Relaxed structures: Ni(001) on ZrO2(001) (baddeleyite structure)

The metal film is strained to fit the substrate, and the learned potential PET-MAD placed it. DFT then relaxed the substrate's upper half and the film's two nearest planes, with the rest of the film rigid.

The interface (36 Ni, 32 O and 16 Zr atoms), relaxed in r2SCAN+rVV10:
84
Lattice="5.1307 5.2324 0 -5.1307 5.2324 0 0 0 27.7752" pbc="T T F"
O -3.629 6.755 5.5
O 1.502 6.755 5.5
O -1.3 4.196 5.853
O 3.831 4.196 5.853
Zr -4.851 5.473 6.418
Zr 0.28 5.473 6.418
Zr -2.474 2.785 6.655
Zr 2.656 2.785 6.655
O -0.965 1.551 7.164
O -0.965 6.784 7.164
O 1.073 3.913 7.59
O 1.073 9.145 7.59
O -3.7 6.456 8.071
O 1.43 6.456 8.071
O -1.718 3.55 8.598
O 3.413 3.55 8.598
Zr -0.045 2.394 9.004
Zr -0.045 7.626 9.004
Zr -2.917 4.996 9.369
Zr 2.214 4.996 9.369
O -1.259 6.177 9.763
O 3.872 6.177 9.763
O 0.623 3.881 10.402
O 0.623 9.114 10.402
O 1.081 1.331 10.714
O 1.086 6.57 10.697
O -2.136 4.291 11.255
O 2.984 4.285 11.265
Zr 4.649 5.45 11.665
Zr -0.485 5.474 11.659
Zr 1.758 2.844 12.042
Zr 1.779 8.083 12.04
O -1.693 6.914 12.422
O 3.464 6.9 12.431
O 0.233 3.994 12.985
O 0.265 9.235 12.972
O 0.693 6.583 13.389
O 0.719 1.349 13.479
O -2.494 3.614 13.897
O 2.607 3.605 13.913
Zr -0.87 7.743 14.299
Zr -0.921 2.421 14.351
Zr 1.388 5.031 14.605
Zr -3.55 5.116 14.692
O -1.734 6.101 15.099
O 3.058 6.134 15.073
O 0.133 9.083 15.521
O 0.057 3.75 15.592
Ni -0.978 6.364 16.912
Ni 2.554 6.421 16.929
Ni 4.247 4.652 16.993
Ni 0.857 8.055 16.987
Ni -0.88 2.899 17.118
Ni 0.855 4.693 17.131
Ni 0.846 1.14 17.173
Ni 2.512 2.906 17.179
Ni -2.635 4.62 17.234
Ni -0.897 1.145 18.794
Ni -2.6 2.86 18.804
Ni 0.821 2.903 18.838
Ni -4.341 4.615 18.814
Ni -0.884 4.661 18.832
Ni 2.557 4.656 18.786
Ni -2.59 6.385 18.823
Ni 0.81 6.392 18.764
Ni -0.885 8.105 18.773
Ni 0.821 1.149 20.564
Ni -0.889 2.893 20.564
Ni 2.531 2.893 20.564
Ni -2.6 4.637 20.564
Ni 0.821 4.637 20.564
Ni 4.241 4.637 20.564
Ni -0.889 6.381 20.564
Ni 2.531 6.381 20.564
Ni 0.821 8.125 20.564
Ni -0.889 1.149 22.297
Ni -2.6 2.893 22.297
Ni 0.821 2.893 22.297
Ni -4.31 4.637 22.297
Ni -0.889 4.637 22.297
Ni 2.531 4.637 22.297
Ni -2.6 6.381 22.297
Ni 0.821 6.381 22.297
Ni -0.889 8.125 22.297

The substrate's slab alone (32 O and 16 Zr atoms), relaxed in r2SCAN+rVV10:
48
Lattice="5.1307 5.2324 0 -5.1307 5.2324 0 0 0 27.7752" pbc="T T F"
O -3.629 6.755 5.5
O 1.502 6.755 5.5
O -1.3 4.196 5.853
O 3.831 4.196 5.853
Zr -4.851 5.473 6.418
Zr 0.28 5.473 6.418
Zr -2.474 2.785 6.655
Zr 2.656 2.785 6.655
O -0.965 1.551 7.164
O -0.965 6.784 7.164
O 1.073 3.913 7.59
O 1.073 9.145 7.59
O -3.7 6.456 8.071
O 1.43 6.456 8.071
O -1.718 3.55 8.598
O 3.413 3.55 8.598
Zr -0.045 2.394 9.004
Zr -0.045 7.626 9.004
Zr -2.917 4.996 9.369
Zr 2.214 4.996 9.369
O -1.259 6.177 9.763
O 3.872 6.177 9.763
O 0.623 3.881 10.402
O 0.623 9.114 10.402
O 1.077 1.329 10.714
O 1.077 6.562 10.714
O -2.129 4.274 11.239
O 3.002 4.274 11.239
Zr -0.491 5.469 11.675
Zr 4.639 5.469 11.675
Zr 1.778 2.849 12.033
Zr 1.778 8.081 12.033
O -1.694 6.906 12.448
O 3.437 6.906 12.448
O 0.306 4.016 12.957
O 0.306 9.249 12.957
O 0.647 1.33 13.477
O 0.647 6.562 13.477
O -2.425 3.705 13.861
O 2.706 3.705 13.861
Zr -0.931 2.454 14.391
Zr -0.931 7.686 14.391
Zr -3.678 5.005 14.625
Zr 1.453 5.005 14.625
O -2.109 6.287 15.202
O 3.021 6.287 15.202
O 0.226 3.724 15.535
O 0.226 8.956 15.535

The strained film alone (36 Ni atoms), relaxed in r2SCAN+rVV10:
36
Lattice="5.1307 5.2324 0 -5.1307 5.2324 0 0 0 27.7752" pbc="T T F"
Ni 0.181 1.759 17.813
Ni -1.529 3.503 17.813
Ni 1.891 3.503 17.813
Ni -3.24 5.247 17.813
Ni 0.181 5.247 17.813
Ni 3.601 5.247 17.813
Ni -1.529 6.991 17.813
Ni 1.891 6.991 17.813
Ni 0.181 8.736 17.813
Ni -1.529 1.759 19.494
Ni -3.24 3.503 19.494
Ni 0.181 3.503 19.494
Ni -4.95 5.247 19.494
Ni -1.529 5.247 19.494
Ni 1.891 5.247 19.494
Ni -3.24 6.991 19.494
Ni 0.181 6.991 19.494
Ni -1.529 8.735 19.494
Ni 0.18 1.758 21.265
Ni -1.53 3.502 21.265
Ni 1.89 3.502 21.265
Ni -3.24 5.246 21.265
Ni 0.18 5.246 21.265
Ni 3.6 5.246 21.265
Ni -1.53 6.99 21.265
Ni 1.89 6.99 21.265
Ni 0.18 8.735 21.265
Ni -1.53 1.758 22.999
Ni -3.24 3.502 22.999
Ni 0.18 3.502 22.999
Ni -4.951 5.246 22.999
Ni -1.53 5.246 22.999
Ni 1.89 5.246 22.999
Ni -3.24 6.99 22.999
Ni 0.18 6.99 22.999
Ni -1.53 8.735 22.999
